Relaxed structures from a DFT study of these cases:
- MoCl5 adsorbed on a full inhibitor layer of trichloro(propyl)silane (bound by Si(nPr)Cl3 + H* → SiC3H7Cl2* + HCl; 2.6 per nm²) on amorphous Si3N4 with 4.3 NH2 and 4.3 NH per nm²
- the reaction N-H* + MoCl5 → N-MoCl4* + HCl at a full inhibitor layer of trichloro(propyl)silane (bound by Si(nPr)Cl3 + H* → SiC3H7Cl2* + HCl; 2.6 per nm²) on amorphous Si3N4 with 4.3 NH2 and 4.3 NH per nm²
- the reaction N-[C3H7Cl2Si]* + MoCl5 → N-MoCl4* + [C3H7Cl2Si]Cl at a full inhibitor layer of trichloro(propyl)silane (bound by Si(nPr)Cl3 + H* → SiC3H7Cl2* + HCl; 2.6 per nm²) on amorphous Si3N4 with 4.3 NH2 and 4.3 NH per nm²
- MoCl5 adsorbed on a full inhibitor layer of trichloro(propyl)silane (bound by Si(nPr)Cl3 + H* → SiC3H7Cl2* + HCl; 2.6 per nm²), less one molecule per cell, on amorphous Si3N4 with 4.3 NH2 and 4.3 NH per nm²
- the reaction N-H* + MoCl5 → N-MoCl4* + HCl at a full inhibitor layer of trichloro(propyl)silane (bound by Si(nPr)Cl3 + H* → SiC3H7Cl2* + HCl; 2.6 per nm²), less one molecule per cell, on amorphous Si3N4 with 4.3 NH2 and 4.3 NH per nm²
- the reaction N-[C3H7Cl2Si]* + MoCl5 → N-MoCl4* + [C3H7Cl2Si]Cl at a full inhibitor layer of trichloro(propyl)silane (bound by Si(nPr)Cl3 + H* → SiC3H7Cl2* + HCl; 2.6 per nm²), less one molecule per cell, on amorphous Si3N4 with 4.3 NH2 and 4.3 NH per nm²

They can include metastable forms and reference structures, such as a clean host or a free molecule. Learned potentials proposed many of the starting structures, and made any amorphous part.

A slab (C6Cl4H40N46Si33), relaxed in r2SCAN+rVV10 with the first 39 atoms held:
129
Lattice="10.7284 0 0 0.5929 10.8538 0 0 0 27.5" pbc="T T F"
H 2.188 4.547 6
H 5.754 2.33 6.18
H 10.494 4.261 6.169
H 3.997 7.335 6.398
H 6.981 8.052 6.417
H 3.483 2.948 6.589
H 6.258 10.457 6.727
H 5.228 4.859 6.786
Si 1.007 4.577 6.898
H 1.956 8.568 7.009
H 10.335 1.802 7.178
N 3.734 6.919 7.282
Si 5.192 1.868 7.478
N 3.711 2.662 7.536
N 8.811 6.255 7.483
H 2.967 10.382 7.474
N 5.474 0.144 7.553
H 8.732 0.884 7.605
H 11.187 8.916 7.608
N 0.959 6.191 7.706
Si 7.428 7.49 7.714
N 8.138 0.096 7.828
Si 4.791 5.75 7.882
Si 2.231 7.385 7.867
N 10.335 8.554 8.019
N 1.193 3.546 8.275
Si 10.277 6.88 8.401
N 3.258 10.443 8.433
Si 10.619 2.415 8.501
N 6.178 6.616 8.522
Si 6.697 0.455 8.707
N 6.376 2.136 8.839
Si 2.889 3.427 8.774
Si 9.291 9.658 8.783
Si 8.696 4.95 8.914
N 7.897 8.588 8.904
N 9.094 3.269 8.985
N 3.942 4.813 9.137
N 2.371 7.853 9.543
Si 2.267 0.795 9.619
N 0.545 1.141 9.557
Si 3.486 9.26 9.63
Si 7.496 3.03 9.839
N 9.794 5.969 9.784
N 7.274 4.742 9.892
N 3.082 2.264 10.001
N 4.979 8.623 10.001
Si 6.637 8.919 10.04
Si 6.426 6.203 10.219
N 7.1 10.533 10.341
N 9.643 10.531 10.309
Si 3.927 5.089 10.826
N 3.432 10.559 10.811
Si 10.53 0.27 10.888
Si 1.968 7.055 11.097
N 7.032 7.596 11.107
N 2.302 5.334 11.282
N 5.013 6.282 11.251
Si 10.021 5.743 11.439
N 7.782 2.459 11.46
Si 8.424 10.342 11.503
Si 3.653 2.452 11.627
N 4.65 3.789 11.616
Si 4.705 7.944 11.62
N 0.97 9.66 11.555
N 11.11 7.045 11.748
N 10.508 4.112 11.797
N 3.03 7.986 12.138
N 4.733 1.27 12.247
N 10.495 1.344 12.27
Si 9.443 2.756 12.277
Si 4.373 10.705 12.279
Si 1.425 4.251 12.38
Si 10.632 8.573 12.37
N 8.967 8.866 12.355
Si 6.448 1.757 12.539
H 5.055 4.036 12.513
N 8.709 6.023 12.502
N 2.225 2.715 12.585
Si 7.919 7.52 12.555
N 5.249 9.275 12.598
Si 2.142 9.368 12.792
N 7.376 0.373 12.888
Si 1.286 1.413 13.269
H 8.606 5.367 13.267
N 2.913 10.818 13.309
H 5.774 9.128 13.455
H 7.92 10.702 13.749
N 0.861 8.774 13.847
N 6.285 2.824 13.892
N 9.055 3.213 13.911
H 7.154 3.367 13.994
N 1.289 4.862 13.994
H 0.832 5.76 14.11
N 7.078 7.685 14.055
H 9.816 3.75 14.317
H 6.508 6.911 14.37
H 8.846 2.45 14.546
H 2.142 4.875 14.541
H 7.657 7.997 14.827
N 0.973 1.817 14.898
H 3.314 3.144 14.996
H 0.852 2.805 15.081
H 0.305 1.272 15.425
Si 5.582 2.487 15.408
Si 0.522 8.867 15.481
Cl 5.213 0.462 15.637
H 4.283 4.479 15.639
C 4.033 3.417 15.779
H 2.609 9.953 15.848
Cl 9.763 10.291 15.86
Cl 10.332 7.099 16.087
C 2.024 9.278 16.487
H 2.608 8.352 16.57
Cl 6.995 2.994 16.834
H 1.492 4.114 16.765
H 3.03 2.168 17.207
C 3.422 3.188 17.165
C 2.311 4.181 17.484
H 2.686 5.209 17.457
H 0.699 0.001 17.759
H 4.2 3.259 17.93
C 1.831 9.909 17.869
H 2.816 10.167 18.268
H 1.895 4.008 18.479
H 10.802 8.814 18.533
C 1.096 9.014 18.858
H 1.6 8.052 18.968
H 1.045 9.481 19.842

A slab (C6Cl9H40MoN46Si33, net moment 1 μB), relaxed in r2SCAN+rVV10 with the first 39 atoms held:
135
Lattice="10.7284 0 0 0.5929 10.8538 0 0 0 27.5" pbc="T T F"
H 2.188 4.547 6
H 5.754 2.33 6.18
H 10.494 4.261 6.169
H 3.997 7.335 6.398
H 6.981 8.052 6.417
H 3.483 2.948 6.589
H 6.258 10.457 6.727
H 5.228 4.859 6.786
Si 1.007 4.577 6.898
H 1.956 8.568 7.009
H 10.335 1.802 7.178
N 3.734 6.919 7.282
Si 5.192 1.868 7.478
N 3.711 2.662 7.536
N 8.811 6.255 7.483
H 2.967 10.382 7.474
N 5.474 0.144 7.553
H 8.732 0.884 7.605
H 11.187 8.916 7.608
N 0.959 6.191 7.706
Si 7.428 7.49 7.714
N 8.138 0.096 7.828
Si 4.791 5.75 7.882
Si 2.231 7.385 7.867
N 10.335 8.554 8.019
N 1.193 3.546 8.275
Si 10.277 6.88 8.401
N 3.258 10.443 8.433
Si 10.619 2.415 8.501
N 6.178 6.616 8.522
Si 6.697 0.455 8.707
N 6.376 2.136 8.839
Si 2.889 3.427 8.774
Si 9.291 9.658 8.783
Si 8.696 4.95 8.914
N 7.897 8.588 8.904
N 9.094 3.269 8.985
N 3.942 4.813 9.137
N 2.371 7.853 9.543
N 0.557 1.141 9.545
Si 2.279 0.799 9.611
Si 3.486 9.258 9.629
Si 7.487 3.04 9.829
N 9.793 5.969 9.797
N 7.273 4.745 9.889
N 3.094 2.265 9.996
N 4.983 8.635 9.99
Si 6.638 8.924 10.041
Si 6.421 6.208 10.22
N 7.11 10.538 10.342
N 9.648 10.554 10.298
Si 3.916 5.09 10.824
N 3.432 10.563 10.806
Si 10.548 0.254 10.866
Si 1.965 7.057 11.112
N 7.023 7.603 11.11
N 4.997 6.291 11.212
N 2.289 5.328 11.295
N 7.777 2.475 11.466
Si 9.999 5.767 11.466
Si 8.44 10.355 11.501
Si 3.657 2.466 11.623
N 4.665 3.798 11.623
Si 4.713 7.945 11.614
N 0.979 9.66 11.558
N 11.109 7.049 11.784
N 10.466 4.123 11.858
N 3.039 7.995 12.129
N 4.744 1.273 12.212
N 10.506 1.343 12.234
Si 9.445 2.73 12.212
N 8.986 8.891 12.332
Si 4.387 10.705 12.262
Si 1.418 4.255 12.422
Si 10.648 8.589 12.414
Si 6.428 1.75 12.519
H 4.93 4.134 12.548
N 8.672 6.046 12.515
N 2.223 2.713 12.564
Si 7.91 7.566 12.563
N 5.258 9.282 12.582
Si 2.163 9.379 12.789
N 7.384 0.396 12.902
Si 1.303 1.404 13.223
N 2.94 10.836 13.298
H 8.706 5.576 13.412
H 5.801 9.12 13.433
H 7.812 10.664 13.714
N 6.244 2.749 13.95
N 0.894 8.836 13.868
N 9.119 2.794 13.998
N 1.283 4.771 14.037
N 7.099 7.841 14.042
H 8.491 2.035 14.267
H 0.717 5.563 14.303
H 8.742 3.652 14.419
H 6.492 7.108 14.397
H 10.072 2.546 14.471
Cl 4.761 5.553 14.473
H 2.103 4.688 14.626
N 0.746 1.81 14.811
H 7.729 8.113 14.789
H 1.394 2.413 15.31
H 2.547 6.589 15.321
H 0.554 0.999 15.395
Mo 5.819 3.636 15.353
H 3.343 8.119 15.474
Si 0.979 8.37 15.49
Cl 7.709 5.034 15.696
Cl 10.049 7.189 15.837
C 2.545 7.505 15.914
Cl 3.663 2.971 16.016
Cl 4.923 10.305 15.972
Cl 8.199 10.294 16.302
Cl 0.818 9.972 16.802
Cl 6.61 2.522 17.238
Si 6.438 9.804 17.245
H 3.857 6.697 17.384
C 2.882 7.191 17.372
H 1.669 5.397 17.492
Cl 6.495 7.771 17.46
H 3.007 8.127 17.927
C 1.864 6.302 18.073
H 0.911 6.812 18.222
H 5.244 0.732 18.771
C 6.244 10.581 18.905
H 2.232 5.994 19.053
H 7.681 0.379 19.204
H 5.478 9.987 19.419
C 7.535 10.622 19.729
H 7.961 9.616 19.806
C 6.703 0.335 21.122
H 6.303 1.349 21.063
H 7.629 0.371 21.698
H 6.579 10.579 21.676

A slab (C3Cl6H33MoN46Si32, net moment 1 μB), relaxed in r2SCAN+rVV10 with the first 39 atoms held:
121
Lattice="10.7284 0 0 0.5929 10.8538 0 0 0 27.5" pbc="T T F"
H 2.188 4.547 6
H 5.754 2.33 6.18
H 10.494 4.261 6.169
H 3.997 7.335 6.398
H 6.981 8.052 6.417
H 3.483 2.948 6.589
H 6.258 10.457 6.727
H 5.228 4.859 6.786
Si 1.007 4.577 6.898
H 1.956 8.568 7.009
H 10.335 1.802 7.178
N 3.734 6.919 7.282
Si 5.192 1.868 7.478
N 3.711 2.662 7.536
N 8.811 6.255 7.483
H 2.967 10.382 7.474
N 5.474 0.144 7.553
H 8.732 0.884 7.605
H 11.187 8.916 7.608
N 0.959 6.191 7.706
Si 7.428 7.49 7.714
N 8.138 0.096 7.828
Si 4.791 5.75 7.882
Si 2.231 7.385 7.867
N 10.335 8.554 8.019
N 1.193 3.546 8.275
Si 10.277 6.88 8.401
N 3.258 10.443 8.433
Si 10.619 2.415 8.501
N 6.178 6.616 8.522
Si 6.697 0.455 8.707
N 6.376 2.136 8.839
Si 2.889 3.427 8.774
Si 9.291 9.658 8.783
Si 8.696 4.95 8.914
N 7.897 8.588 8.904
N 9.094 3.269 8.985
N 3.942 4.813 9.137
N 2.371 7.853 9.543
N 0.551 1.141 9.55
Si 2.274 0.797 9.613
Si 3.485 9.258 9.63
Si 7.495 3.038 9.816
N 9.794 5.962 9.795
N 7.272 4.742 9.887
N 3.088 2.265 9.996
N 4.982 8.632 10.002
Si 6.64 8.918 10.046
Si 6.42 6.205 10.222
N 7.106 10.536 10.345
N 9.644 10.54 10.307
Si 3.912 5.095 10.825
N 3.425 10.56 10.807
Si 10.541 0.254 10.871
Si 1.957 7.058 11.108
N 7.038 7.593 11.105
N 4.999 6.291 11.229
N 2.284 5.332 11.282
N 7.795 2.458 11.435
Si 10.001 5.761 11.464
Si 8.431 10.351 11.511
Si 3.649 2.465 11.624
N 4.65 3.804 11.634
Si 4.698 7.944 11.623
N 0.972 9.658 11.555
N 11.098 7.055 11.767
N 10.474 4.123 11.872
N 3.028 7.992 12.136
N 4.738 1.269 12.202
N 10.502 1.34 12.243
Si 9.445 2.729 12.212
Si 4.377 10.703 12.264
Si 1.428 4.264 12.429
Si 10.629 8.589 12.4
N 8.961 8.89 12.363
Si 6.43 1.757 12.467
N 8.675 6.034 12.52
N 2.221 2.712 12.569
H 4.915 4.129 12.563
Si 7.896 7.546 12.574
N 5.257 9.28 12.59
Si 2.145 9.373 12.798
N 7.379 0.413 12.903
Si 1.3 1.407 13.233
N 2.93 10.829 13.304
H 8.76 5.588 13.426
H 5.751 9.101 13.465
H 7.804 10.697 13.724
N 6.264 2.846 13.811
N 0.863 8.821 13.853
N 9.118 2.829 13.999
N 1.337 4.828 14.031
N 7.053 7.74 14.056
H 8.501 2.078 14.317
H 0.764 5.625 14.265
H 8.742 3.69 14.407
H 6.443 6.983 14.36
H 10.076 2.603 14.466
H 2.204 4.858 14.558
N 0.755 1.849 14.813
H 7.652 7.982 14.837
Cl 4.623 5.374 14.852
H 1.41 2.448 15.305
H 0.498 1.072 15.417
Mo 5.878 3.391 15.378
H 2.912 7.401 15.536
Si 0.791 8.519 15.509
Cl 10.128 7.011 15.807
H 3.03 9.105 15.923
Cl 3.863 2.405 16.003
Cl 7.611 4.886 15.989
C 2.481 8.184 16.173
Cl 10.667 10.111 16.534
Cl 7.005 1.75 16.624
H 2.715 5.687 17.351
C 2.689 7.833 17.65
H 1.157 6.303 17.904
H 3.755 7.932 17.872
C 2.236 6.422 18.004
H 2.178 8.565 18.283
H 2.502 6.176 19.032
